Relaxed structures from a DFT study of the Cu vacancy at the coherent twin boundary on (111) in Cu (Fm-3m)

They can include metastable forms and reference structures, such as a clean host or a free molecule. Learned potentials proposed many of the starting structures, and made any amorphous part.

A guest at one site (Cu191), relaxed in r2SCAN:
191
Lattice="7.5852 -4.3793 0 0 8.7586 0 0 0 33.0426" pbc="T T T"
Cu 3.793 -2.188 0.001
Cu 6.322 -2.19 0.001
Cu 0 0 0.003
Cu 2.528 0.001 0.005
Cu 5.057 0 0.003
Cu 1.265 2.189 0.005
Cu 3.792 2.189 0.005
Cu 6.32 2.189 0.001
Cu 0.001 4.379 0.001
Cu 2.528 4.379 0.003
Cu 5.056 4.379 0.001
Cu 1.264 6.57 0.001
Cu 5.057 -2.92 2.063
Cu 1.263 -0.729 2.071
Cu 3.794 -0.729 2.071
Cu 6.323 -0.731 2.065
Cu 0.001 1.458 2.071
Cu 2.528 1.46 2.075
Cu 5.056 1.458 2.071
Cu 1.266 3.65 2.071
Cu 3.791 3.65 2.071
Cu 6.319 3.648 2.065
Cu 0 5.839 2.063
Cu 2.528 5.842 2.065
Cu 2.528 -1.456 4.133
Cu 5.062 -1.461 4.13
Cu 1.265 0.73 4.143
Cu 3.792 0.73 4.143
Cu 6.324 0.726 4.13
Cu 0.003 2.918 4.133
Cu 2.528 2.919 4.143
Cu 5.053 2.918 4.133
Cu 7.58 2.919 4.13
Cu 1.266 5.114 4.13
Cu 3.791 5.114 4.13
Cu 6.317 5.105 4.13
Cu 3.793 -2.181 6.193
Cu 6.329 -2.194 6.193
Cu 0.003 0.002 6.196
Cu 2.528 0.017 6.218
Cu 5.053 0.002 6.196
Cu 1.279 2.181 6.218
Cu 3.778 2.181 6.218
Cu 6.313 2.185 6.193
Cu 0.008 4.375 6.193
Cu 2.528 4.376 6.196
Cu 5.049 4.375 6.193
Cu 1.264 6.578 6.193
Cu 5.057 -2.92 8.255
Cu 1.274 -0.71 8.255
Cu 3.782 -0.71 8.255
Cu 6.323 -0.731 8.255
Cu 0.022 1.459 8.255
Cu 5.034 1.459 8.255
Cu 1.276 3.631 8.255
Cu 3.78 3.631 8.255
Cu 6.319 3.648 8.255
Cu 0 5.839 8.255
Cu 2.528 5.841 8.255
Cu 3.793 -2.181 10.317
Cu 6.329 -2.194 10.317
Cu 0.003 0.002 10.314
Cu 2.528 0.017 10.292
Cu 5.053 0.002 10.314
Cu 1.279 2.181 10.292
Cu 3.778 2.181 10.292
Cu 6.313 2.185 10.317
Cu 0.008 4.375 10.317
Cu 2.528 4.376 10.314
Cu 5.049 4.375 10.317
Cu 1.264 6.578 10.317
Cu 2.528 -1.456 12.378
Cu 5.062 -1.461 12.38
Cu 1.265 0.73 12.367
Cu 3.792 0.73 12.367
Cu 6.324 0.726 12.38
Cu 0.003 2.918 12.378
Cu 2.528 2.919 12.367
Cu 5.053 2.918 12.378
Cu 7.58 2.919 12.38
Cu 1.266 5.114 12.38
Cu 3.791 5.114 12.38
Cu 6.317 5.105 12.38
Cu 5.057 -2.92 14.447
Cu 1.263 -0.729 14.439
Cu 3.794 -0.729 14.439
Cu 6.323 -0.731 14.445
Cu 0.001 1.458 14.439
Cu 2.528 1.46 14.435
Cu 5.056 1.458 14.439
Cu 1.266 3.65 14.439
Cu 3.791 3.65 14.439
Cu 6.319 3.648 14.445
Cu 0 5.839 14.447
Cu 2.528 5.842 14.445
Cu 3.793 -2.188 16.51
Cu 6.322 -2.19 16.51
Cu 0 0 16.507
Cu 2.528 0.001 16.505
Cu 5.057 0 16.507
Cu 1.265 2.189 16.505
Cu 3.792 2.189 16.505
Cu 6.32 2.189 16.51
Cu 0.001 4.379 16.51
Cu 2.528 4.379 16.507
Cu 5.056 4.379 16.51
Cu 1.264 6.57 16.51
Cu 6.321 -3.65 18.574
Cu 2.528 -1.459 18.575
Cu 5.057 -1.46 18.574
Cu 1.264 0.73 18.573
Cu 3.793 0.73 18.573
Cu 6.321 0.729 18.574
Cu 0.001 2.919 18.575
Cu 2.528 2.92 18.573
Cu 5.056 2.919 18.575
Cu 1.264 5.11 18.574
Cu 3.792 5.11 18.574
Cu 0 7.299 18.574
Cu 5.057 -2.92 20.64
Cu 1.264 -0.73 20.64
Cu 3.793 -0.73 20.64
Cu 6.321 -0.73 20.64
Cu 0 1.459 20.64
Cu 2.528 1.46 20.64
Cu 5.057 1.459 20.64
Cu 1.265 3.65 20.64
Cu 3.792 3.65 20.64
Cu 6.321 3.649 20.64
Cu 0 5.839 20.64
Cu 2.528 5.839 20.64
Cu 3.793 -2.19 22.705
Cu 6.321 -2.19 22.705
Cu 0 0 22.706
Cu 2.528 0 22.705
Cu 5.057 0 22.706
Cu 1.264 2.19 22.705
Cu 3.793 2.19 22.705
Cu 6.321 2.19 22.705
Cu 0 4.379 22.705
Cu 2.528 4.38 22.706
Cu 5.057 4.379 22.705
Cu 1.264 6.569 22.705
Cu 6.321 -3.649 24.776
Cu 2.528 -1.46 24.776
Cu 5.057 -1.46 24.776
Cu 1.264 0.73 24.776
Cu 3.793 0.73 24.776
Cu 6.321 0.73 24.776
Cu 0 2.92 24.776
Cu 2.528 2.919 24.776
Cu 5.057 2.92 24.776
Cu 1.264 5.109 24.776
Cu 3.793 5.109 24.776
Cu 0 7.299 24.776
Cu 3.793 -2.19 26.847
Cu 6.321 -2.19 26.847
Cu 0 0 26.847
Cu 2.528 0 26.848
Cu 5.057 0 26.847
Cu 1.264 2.19 26.848
Cu 3.793 2.19 26.848
Cu 6.321 2.19 26.847
Cu 0 4.379 26.847
Cu 2.528 4.38 26.847
Cu 5.057 4.379 26.847
Cu 1.264 6.569 26.847
Cu 5.057 -2.92 28.913
Cu 1.264 -0.73 28.913
Cu 3.793 -0.73 28.913
Cu 6.321 -0.73 28.913
Cu 0 1.459 28.913
Cu 2.528 1.46 28.913
Cu 5.057 1.459 28.913
Cu 1.265 3.65 28.913
Cu 3.792 3.65 28.913
Cu 6.321 3.649 28.913
Cu 0 5.839 28.913
Cu 2.528 5.839 28.913
Cu 6.321 -3.65 30.979
Cu 2.528 -1.459 30.978
Cu 5.057 -1.46 30.979
Cu 1.264 0.73 30.98
Cu 3.793 0.73 30.98
Cu 6.321 0.729 30.979
Cu 0.001 2.919 30.978
Cu 2.528 2.92 30.98
Cu 5.056 2.919 30.978
Cu 1.264 5.11 30.979
Cu 3.792 5.11 30.979
Cu 0 7.299 30.979

A guest at one site (Cu191), relaxed in r2SCAN:
191
Lattice="7.5852 -4.3793 0 0 8.7586 0 0 0 33.0426" pbc="T T T"
Cu 3.795 -2.191 0.001
Cu 6.323 -2.189 0.007
Cu 0 0 0.011
Cu 2.528 -0.002 0.007
Cu 5.057 0 -0.001
Cu 1.263 2.19 0.007
Cu 3.79 2.188 0.001
Cu 6.32 2.191 0.007
Cu 0 4.382 0.001
Cu 2.528 4.379 -0.001
Cu 5.057 4.378 0.007
Cu 1.265 6.57 0.007
Cu 5.06 -2.921 2.068
Cu 1.264 -0.73 2.078
Cu 3.796 -0.734 2.066
Cu 6.323 -0.725 2.066
Cu 0 1.46 2.078
Cu 2.525 1.458 2.068
Cu 5.051 1.459 2.066
Cu 3.789 3.645 2.066
Cu 6.321 3.649 2.078
Cu 1.262 3.654 2.066
Cu 0 5.843 2.068
Cu 2.534 5.838 2.066
Cu 2.525 -1.458 4.133
Cu 5.065 -1.464 4.13
Cu 3.785 0.725 4.13
Cu 6.321 0.739 4.13
Cu 0 2.916 4.133
Cu 2.52 2.915 4.13
Cu 5.06 2.921 4.133
Cu 1.264 5.118 4.13
Cu 3.801 5.105 4.13
Cu 6.336 -3.658 4.152
Cu 1.249 0.721 4.152
Cu 0 7.316 4.152
Cu 3.793 -2.19 6.186
Cu 6.333 -2.211 6.186
Cu 2.504 0 6.186
Cu 5.057 0 6.185
Cu 1.252 2.169 6.186
Cu 3.792 2.189 6.186
Cu 6.333 2.211 6.186
Cu 0 4.38 6.186
Cu 2.528 4.379 6.185
Cu 5.081 4.379 6.186
Cu 1.252 6.59 6.186
Cu 5.062 -2.922 8.245
Cu 1.252 -0.723 8.229
Cu 3.786 -0.726 8.246
Cu 6.321 -0.738 8.246
Cu 0 1.445 8.229
Cu 2.524 1.457 8.245
Cu 5.063 1.464 8.246
Cu 1.264 3.642 8.246
Cu 3.799 3.653 8.246
Cu 6.334 3.657 8.229
Cu 0 5.845 8.245
Cu 2.522 5.843 8.246
Cu 3.793 -2.19 10.314
Cu 6.322 -2.192 10.313
Cu 0 0 10.305
Cu 2.526 0 10.313
Cu 5.057 0 10.312
Cu 1.263 2.187 10.313
Cu 3.792 2.189 10.314
Cu 6.322 2.192 10.313
Cu 0 4.38 10.314
Cu 2.528 4.379 10.312
Cu 5.059 4.379 10.313
Cu 1.263 6.571 10.313
Cu 6.322 -3.65 12.377
Cu 2.529 -1.46 12.377
Cu 5.058 -1.46 12.378
Cu 1.263 0.729 12.377
Cu 3.792 0.729 12.378
Cu 6.32 0.731 12.378
Cu 0 2.92 12.377
Cu 2.527 2.919 12.378
Cu 5.056 2.919 12.377
Cu 1.265 5.111 12.378
Cu 3.793 5.108 12.378
Cu 0 7.3 12.377
Cu 5.057 -2.92 14.444
Cu 1.264 -0.73 14.444
Cu 3.793 -0.73 14.444
Cu 6.321 -0.729 14.444
Cu 0 1.46 14.444
Cu 2.528 1.459 14.444
Cu 5.056 1.46 14.444
Cu 1.264 3.65 14.444
Cu 3.792 3.649 14.444
Cu 6.321 3.649 14.444
Cu 0 5.84 14.444
Cu 2.529 5.839 14.444
Cu 3.793 -2.19 16.511
Cu 6.321 -2.19 16.51
Cu 0 0 16.509
Cu 2.528 0 16.51
Cu 5.057 0 16.51
Cu 1.264 2.19 16.51
Cu 3.792 2.19 16.511
Cu 6.321 2.19 16.51
Cu 0 4.379 16.511
Cu 2.528 4.379 16.51
Cu 5.057 4.379 16.51
Cu 1.264 6.569 16.51
Cu 6.321 -3.649 18.576
Cu 2.528 -1.46 18.576
Cu 5.057 -1.46 18.576
Cu 1.264 0.73 18.576
Cu 3.793 0.73 18.576
Cu 6.321 0.73 18.576
Cu 0 2.92 18.576
Cu 2.528 2.92 18.576
Cu 5.057 2.92 18.576
Cu 1.264 5.109 18.576
Cu 3.793 5.109 18.576
Cu 0 7.299 18.576
Cu 5.057 -2.92 20.642
Cu 1.264 -0.73 20.642
Cu 3.793 -0.73 20.642
Cu 6.321 -0.73 20.642
Cu 0 1.46 20.642
Cu 2.528 1.46 20.642
Cu 5.057 1.46 20.642
Cu 1.264 3.65 20.642
Cu 3.792 3.649 20.642
Cu 6.321 3.649 20.642
Cu 0 5.839 20.642
Cu 2.529 5.839 20.642
Cu 3.793 -2.19 22.707
Cu 6.321 -2.19 22.707
Cu 0 0 22.708
Cu 2.528 0 22.707
Cu 5.057 0 22.707
Cu 1.264 2.19 22.707
Cu 3.792 2.189 22.707
Cu 6.321 2.19 22.707
Cu 0 4.38 22.707
Cu 2.528 4.379 22.707
Cu 5.057 4.379 22.707
Cu 1.264 6.569 22.707
Cu 6.321 -3.649 24.779
Cu 2.529 -1.46 24.778
Cu 5.057 -1.46 24.778
Cu 1.265 0.73 24.779
Cu 3.793 0.73 24.778
Cu 6.321 0.73 24.778
Cu 0 2.92 24.778
Cu 2.528 2.92 24.778
Cu 5.056 2.919 24.778
Cu 1.264 5.109 24.778
Cu 3.792 5.109 24.778
Cu 0 7.298 24.779
Cu 3.793 -2.19 26.849
Cu 6.321 -2.189 26.849
Cu 0 0 26.85
Cu 2.528 0 26.849
Cu 5.057 0 26.849
Cu 1.264 2.19 26.849
Cu 3.792 2.189 26.849
Cu 6.321 2.19 26.849
Cu 0 4.38 26.849
Cu 2.528 4.379 26.849
Cu 5.057 4.379 26.849
Cu 1.264 6.569 26.849
Cu 5.058 -2.92 28.914
Cu 1.264 -0.73 28.915
Cu 3.793 -0.73 28.914
Cu 6.321 -0.729 28.914
Cu 0 1.46 28.915
Cu 2.527 1.459 28.914
Cu 5.056 1.46 28.914
Cu 1.264 3.65 28.914
Cu 3.792 3.649 28.914
Cu 6.321 3.649 28.915
Cu 0 5.84 28.914
Cu 2.529 5.839 28.914
Cu 6.322 -3.65 30.983
Cu 2.528 -1.46 30.981
Cu 5.058 -1.461 30.979
Cu 1.264 0.73 30.983
Cu 3.791 0.729 30.979
Cu 6.321 0.731 30.979
Cu 0 2.92 30.981
Cu 2.527 2.919 30.979
Cu 5.057 2.919 30.981
Cu 1.264 5.111 30.979
Cu 3.794 5.108 30.979
Cu 0 7.3 30.983

A guest at one site (Cu191), relaxed in r2SCAN:
191
Lattice="7.5852 -4.3793 0 0 8.7586 0 0 0 33.0426" pbc="T T T"
Cu 3.798 -2.191 0.002
Cu 6.324 -2.191 0.004
Cu 0 0 0.014
Cu 2.528 0 0.014
Cu 5.06 -0.004 0.002
Cu 1.264 2.189 0.014
Cu 3.789 2.188 0.004
Cu 6.316 2.189 0.002
Cu 0.002 4.384 0.002
Cu 2.527 4.384 0.002
Cu 5.053 4.375 0.002
Cu 1.264 6.573 0.004
Cu 5.065 -2.924 2.066
Cu 1.264 -0.713 2.088
Cu 3.789 -0.728 2.069
Cu 6.329 -0.734 2.066
Cu 0.015 1.451 2.088
Cu 2.513 1.451 2.088
Cu 5.049 1.455 2.066
Cu 1.264 3.646 2.069
Cu 3.785 3.645 2.066
Cu 6.324 3.651 2.069
Cu 0 5.848 2.066
Cu 2.528 5.848 2.066
Cu 6.345 -3.65 4.123
Cu 5.057 -1.46 4.122
Cu 2.517 -1.439 4.123
Cu 3.769 0.73 4.123
Cu 6.321 0.73 4.122
Cu 0.012 2.899 4.123
Cu 2.516 2.899 4.123
Cu 5.057 2.919 4.122
Cu 1.264 5.109 4.122
Cu 3.793 5.109 4.122
Cu 0.012 7.32 4.123
Cu 3.785 -2.185 6.178
Cu 6.325 -2.192 6.175
Cu 0.015 0.009 6.157
Cu 2.513 0.009 6.157
Cu 5.049 0.004 6.178
Cu 1.264 2.172 6.157
Cu 3.789 2.187 6.175
Cu 6.328 2.194 6.178
Cu 0 4.371 6.178
Cu 2.528 4.371 6.178
Cu 5.064 4.383 6.178
Cu 1.264 6.573 6.175
Cu 5.054 -2.916 8.246
Cu 1.264 -0.73 8.237
Cu 3.79 -0.728 8.246
Cu 6.317 -0.729 8.246
Cu 0 1.46 8.237
Cu 2.528 1.46 8.237
Cu 5.06 1.463 8.246
Cu 1.264 3.647 8.246
Cu 3.797 3.65 8.246
Cu 6.323 3.651 8.246
Cu 0.001 5.835 8.246
Cu 2.527 5.835 8.246
Cu 3.791 -2.189 10.316
Cu 6.323 -2.191 10.313
Cu 0.001 0.001 10.313
Cu 2.527 0.001 10.313
Cu 5.056 0.001 10.316
Cu 1.264 2.188 10.313
Cu 3.791 2.189 10.313
Cu 6.323 2.19 10.316
Cu -0.001 4.378 10.316
Cu 2.529 4.378 10.316
Cu 5.058 4.381 10.316
Cu 1.264 6.571 10.313
Cu 6.322 -3.649 12.38
Cu 2.528 -1.459 12.38
Cu 5.057 -1.46 12.378
Cu 1.264 0.73 12.381
Cu 3.792 0.73 12.38
Cu 6.321 0.73 12.38
Cu 0.001 2.919 12.38
Cu 2.528 2.919 12.38
Cu 5.057 2.919 12.378
Cu 1.264 5.109 12.378
Cu 3.793 5.109 12.38
Cu 0 7.3 12.38
Cu 5.057 -2.92 14.445
Cu 1.264 -0.73 14.447
Cu 3.793 -0.73 14.446
Cu 6.321 -0.73 14.445
Cu 0 1.46 14.447
Cu 2.528 1.46 14.447
Cu 5.057 1.46 14.445
Cu 1.264 3.65 14.446
Cu 3.793 3.649 14.445
Cu 6.321 3.649 14.446
Cu 0 5.839 14.445
Cu 2.528 5.839 14.445
Cu 3.792 -2.19 16.512
Cu 6.321 -2.19 16.512
Cu 0 0 16.512
Cu 2.529 0 16.512
Cu 5.057 0 16.512
Cu 1.264 2.19 16.512
Cu 3.793 2.19 16.512
Cu 6.321 2.19 16.512
Cu 0 4.379 16.512
Cu 2.529 4.379 16.512
Cu 5.057 4.38 16.512
Cu 1.264 6.569 16.512
Cu 6.321 -3.649 18.578
Cu 2.528 -1.46 18.578
Cu 5.057 -1.46 18.578
Cu 1.264 0.73 18.578
Cu 3.793 0.73 18.578
Cu 6.321 0.73 18.578
Cu 0 2.92 18.578
Cu 2.529 2.92 18.578
Cu 5.057 2.92 18.578
Cu 1.264 5.109 18.578
Cu 3.793 5.109 18.578
Cu 0 7.299 18.578
Cu 5.057 -2.919 20.644
Cu 1.264 -0.73 20.644
Cu 3.793 -0.73 20.644
Cu 6.321 -0.73 20.644
Cu 0 1.46 20.644
Cu 2.528 1.46 20.644
Cu 5.057 1.46 20.644
Cu 1.264 3.649 20.644
Cu 3.793 3.649 20.644
Cu 6.321 3.649 20.644
Cu 0 5.839 20.644
Cu 2.528 5.839 20.644
Cu 3.793 -2.19 22.709
Cu 6.321 -2.19 22.71
Cu 0 0 22.71
Cu 2.528 0 22.71
Cu 5.057 0 22.709
Cu 1.264 2.19 22.71
Cu 3.793 2.19 22.71
Cu 6.321 2.19 22.709
Cu 0 4.379 22.709
Cu 2.528 4.379 22.709
Cu 5.057 4.379 22.709
Cu 1.264 6.569 22.71
Cu 6.321 -3.65 24.78
Cu 2.529 -1.46 24.78
Cu 5.057 -1.46 24.78
Cu 1.264 0.73 24.781
Cu 3.793 0.73 24.78
Cu 6.321 0.73 24.78
Cu 0 2.92 24.78
Cu 2.528 2.92 24.78
Cu 5.056 2.919 24.78
Cu 1.264 5.11 24.78
Cu 3.793 5.109 24.78
Cu 0 7.299 24.78
Cu 3.793 -2.19 26.851
Cu 6.322 -2.19 26.851
Cu 0 0 26.852
Cu 2.528 0 26.852
Cu 5.057 -0.001 26.851
Cu 1.264 2.19 26.852
Cu 3.792 2.189 26.851
Cu 6.32 2.19 26.851
Cu 0 4.38 26.851
Cu 2.528 4.38 26.851
Cu 5.056 4.379 26.851
Cu 1.264 6.57 26.851
Cu 5.058 -2.92 28.915
Cu 1.264 -0.729 28.919
Cu 3.793 -0.73 28.917
Cu 6.322 -0.731 28.915
Cu 0.001 1.459 28.919
Cu 2.528 1.459 28.919
Cu 5.055 1.459 28.915
Cu 1.264 3.649 28.917
Cu 3.791 3.649 28.915
Cu 6.321 3.649 28.917
Cu 0 5.841 28.915
Cu 2.528 5.841 28.915
Cu 2.529 -1.459 30.985
Cu 5.059 -1.461 30.979
Cu 1.264 0.73 30.989
Cu 3.792 0.728 30.985
Cu 6.321 0.73 30.977
Cu 0.002 2.92 30.985
Cu 2.527 2.92 30.985
Cu 5.055 2.918 30.979
Cu 7.584 2.921 30.985
Cu 1.264 5.112 30.979
Cu 3.793 5.109 30.977
Cu 6.322 5.108 30.985

A guest at one site (Cu191), relaxed in r2SCAN:
191
Lattice="7.5852 -4.3793 0 0 8.7586 0 0 0 33.0426" pbc="T T T"
Cu 3.793 -2.181 0.002
Cu 6.329 -2.194 0.002
Cu 0.003 0.002 0.005
Cu 2.528 0.017 0.024
Cu 5.053 0.002 0.005
Cu 1.279 2.181 0.024
Cu 3.778 2.181 0.024
Cu 6.313 2.185 0.002
Cu 0.008 4.375 0.002
Cu 2.528 4.375 0.005
Cu 5.049 4.375 0.002
Cu 1.264 6.578 0.002
Cu 5.057 -2.92 2.058
Cu 1.276 -0.709 2.059
Cu 3.781 -0.709 2.059
Cu 6.321 -0.73 2.058
Cu 0.024 1.46 2.059
Cu 5.033 1.46 2.059
Cu 1.276 3.629 2.059
Cu 3.781 3.629 2.059
Cu 6.321 3.649 2.058
Cu 0 5.839 2.058
Cu 2.528 5.839 2.058
Cu 6.329 -3.645 4.115
Cu 2.528 -1.456 4.112
Cu 5.049 -1.455 4.115
Cu 1.279 0.739 4.093
Cu 3.778 0.739 4.093
Cu 6.313 0.734 4.115
Cu 0.003 2.918 4.112
Cu 2.528 2.902 4.093
Cu 5.053 2.918 4.112
Cu 1.264 5.1 4.115
Cu 3.792 5.1 4.115
Cu 0.008 7.303 4.115
Cu 6.318 -2.186 6.178
Cu 0.003 0.002 6.176
Cu 2.528 0 6.166
Cu 5.054 0.002 6.176
Cu 7.58 0.001 6.178
Cu 1.264 2.189 6.166
Cu 3.792 2.189 6.166
Cu 6.324 2.194 6.178
Cu 2.528 4.376 6.176
Cu 5.062 4.38 6.178
Cu 1.266 6.564 6.178
Cu 3.791 6.564 6.178
Cu 1.266 -0.73 8.243
Cu 3.791 -0.73 8.243
Cu 6.32 -0.729 8.248
Cu 0.001 1.461 8.243
Cu 2.528 1.46 8.239
Cu 5.056 1.461 8.243
Cu 1.263 3.648 8.243
Cu 3.793 3.648 8.243
Cu 6.322 3.65 8.248
Cu 2.528 5.837 8.248
Cu 5.057 -2.92 8.25
Cu 0 5.839 8.25
Cu 3.792 -2.189 10.317
Cu 6.322 -2.19 10.317
Cu 0.001 0.001 10.316
Cu 2.528 0.001 10.315
Cu 5.056 0.001 10.316
Cu 1.265 2.189 10.315
Cu 3.792 2.189 10.315
Cu 6.32 2.19 10.317
Cu 0 4.379 10.317
Cu 2.528 4.378 10.316
Cu 5.056 4.379 10.317
Cu 1.265 6.57 10.317
Cu 6.321 -3.65 12.381
Cu 2.528 -1.459 12.382
Cu 5.057 -1.46 12.381
Cu 1.264 0.73 12.382
Cu 3.792 0.73 12.382
Cu 6.321 0.73 12.381
Cu 0.001 2.919 12.382
Cu 2.528 2.919 12.382
Cu 5.056 2.919 12.382
Cu 1.264 5.109 12.381
Cu 3.792 5.109 12.381
Cu 0 7.299 12.381
Cu 5.057 -2.92 14.447
Cu 1.264 -0.73 14.448
Cu 3.793 -0.73 14.448
Cu 6.321 -0.73 14.447
Cu 0 1.46 14.448
Cu 2.528 1.46 14.448
Cu 5.057 1.46 14.448
Cu 1.264 3.649 14.448
Cu 3.793 3.649 14.448
Cu 6.321 3.649 14.447
Cu 0 5.839 14.447
Cu 2.528 5.839 14.447
Cu 3.793 -2.19 16.514
Cu 6.321 -2.189 16.514
Cu 0 0 16.514
Cu 2.528 0 16.514
Cu 5.057 0 16.514
Cu 1.264 2.19 16.514
Cu 3.793 2.19 16.514
Cu 6.321 2.19 16.514
Cu 0 4.379 16.514
Cu 2.528 4.38 16.514
Cu 5.057 4.379 16.514
Cu 1.264 6.569 16.514
Cu 6.321 -3.649 18.58
Cu 2.528 -1.46 18.58
Cu 5.057 -1.46 18.58
Cu 1.264 0.73 18.58
Cu 3.793 0.73 18.58
Cu 6.321 0.73 18.58
Cu 0 2.92 18.58
Cu 2.528 2.919 18.58
Cu 5.057 2.92 18.58
Cu 1.264 5.109 18.58
Cu 3.793 5.109 18.58
Cu 0 7.299 18.58
Cu 5.057 -2.92 20.645
Cu 1.264 -0.73 20.646
Cu 3.792 -0.73 20.646
Cu 6.321 -0.73 20.646
Cu 0 1.46 20.646
Cu 2.528 1.46 20.647
Cu 5.057 1.46 20.646
Cu 1.264 3.649 20.646
Cu 3.793 3.649 20.646
Cu 6.321 3.65 20.646
Cu 0 5.839 20.645
Cu 2.528 5.839 20.646
Cu 3.793 -2.19 22.711
Cu 6.321 -2.19 22.711
Cu 0 0 22.712
Cu 2.528 0 22.712
Cu 5.056 0 22.712
Cu 1.264 2.19 22.712
Cu 3.793 2.19 22.712
Cu 6.321 2.19 22.711
Cu 0 4.379 22.711
Cu 2.528 4.379 22.712
Cu 5.057 4.379 22.711
Cu 1.264 6.569 22.711
Cu 6.321 -3.65 24.782
Cu 2.528 -1.459 24.782
Cu 5.057 -1.46 24.782
Cu 1.264 0.73 24.783
Cu 3.793 0.73 24.783
Cu 6.321 0.73 24.782
Cu 0.001 2.919 24.782
Cu 2.528 2.919 24.783
Cu 5.056 2.919 24.782
Cu 1.264 5.11 24.782
Cu 3.792 5.11 24.782
Cu 0 7.299 24.782
Cu 3.793 -2.188 26.852
Cu 6.322 -2.19 26.852
Cu 0 0 26.854
Cu 2.528 0.001 26.856
Cu 5.057 0 26.854
Cu 1.265 2.189 26.856
Cu 3.792 2.189 26.856
Cu 6.32 2.189 26.852
Cu 0.001 4.379 26.852
Cu 2.528 4.379 26.854
Cu 5.056 4.379 26.852
Cu 1.264 6.57 26.852
Cu 5.057 -2.92 28.913
Cu 1.263 -0.729 28.921
Cu 3.794 -0.729 28.921
Cu 6.323 -0.731 28.915
Cu 0.001 1.458 28.921
Cu 2.528 1.46 28.925
Cu 5.056 1.458 28.921
Cu 1.266 3.65 28.921
Cu 3.791 3.65 28.921
Cu 6.319 3.648 28.915
Cu 0 5.839 28.913
Cu 2.528 5.842 28.915
Cu 2.528 -1.456 30.983
Cu 5.062 -1.461 30.981
Cu 1.264 0.73 30.993
Cu 3.792 0.73 30.993
Cu 6.324 0.726 30.981
Cu 0.003 2.918 30.983
Cu 2.528 2.919 30.993
Cu 5.054 2.918 30.983
Cu 7.58 2.919 30.981
Cu 1.266 5.114 30.981
Cu 3.791 5.114 30.981
Cu 6.318 5.105 30.981
